Relaxed crystal structures

CuNbO3 (C2/m), relaxed in r2SCAN+rVV10:
{"group": "C2/m", "cell": {"a": 9.444, "b": 8.463, "c": 6.653, "beta": 92.28}, "sites": [["Cu", "4g", 0, 0.1552, 0], ["Cu", "4i", 0.2235, 0, 0.2109], ["Nb", "4h", 0, 0.2017, 0.5], ["Nb", "4i", 0.2567, 0, 0.7428], ["O", "4i", 0.1282, 0, 0.4443], ["O", "4i", 0.332, 0, 0.9948], ["O", "8j", 0.1015, 0.1657, 0.7669], ["O", "8j", 0.1293, 0.3387, 0.3873]]}

Cu2MoO5 (C2/m), relaxed in r2SCAN+rVV10:
{"group": "C2/m", "cell": {"a": 9.438, "b": 6.426, "c": 7.94, "beta": 120.4}, "sites": [["Cu", "4e", 0.25, 0.25, 0], ["Cu", "4i", 0.0561, 0, 0.2013], ["Mo", "4i", 0.4112, 0, 0.6891], ["O", "4i", 0.1538, 0, 0.0348], ["O", "4i", 0.2574, 0, 0.4406], ["O", "4i", 0.3249, 0, 0.8381], ["O", "8j", 0.0384, 0.2729, 0.7459]]}

Cu2CdO4 (I41/a), relaxed in r2SCAN+rVV10:
{"group": "I4_1/a", "origin": 2, "cell": {"a": 5.617, "c": 9.351}, "sites": [["Cu", "8c", 0, 0, 0], ["Cd", "4b", 0, 0.25, 0.625], ["O", "16f", 0.1413, 0.0298, 0.8248]]}
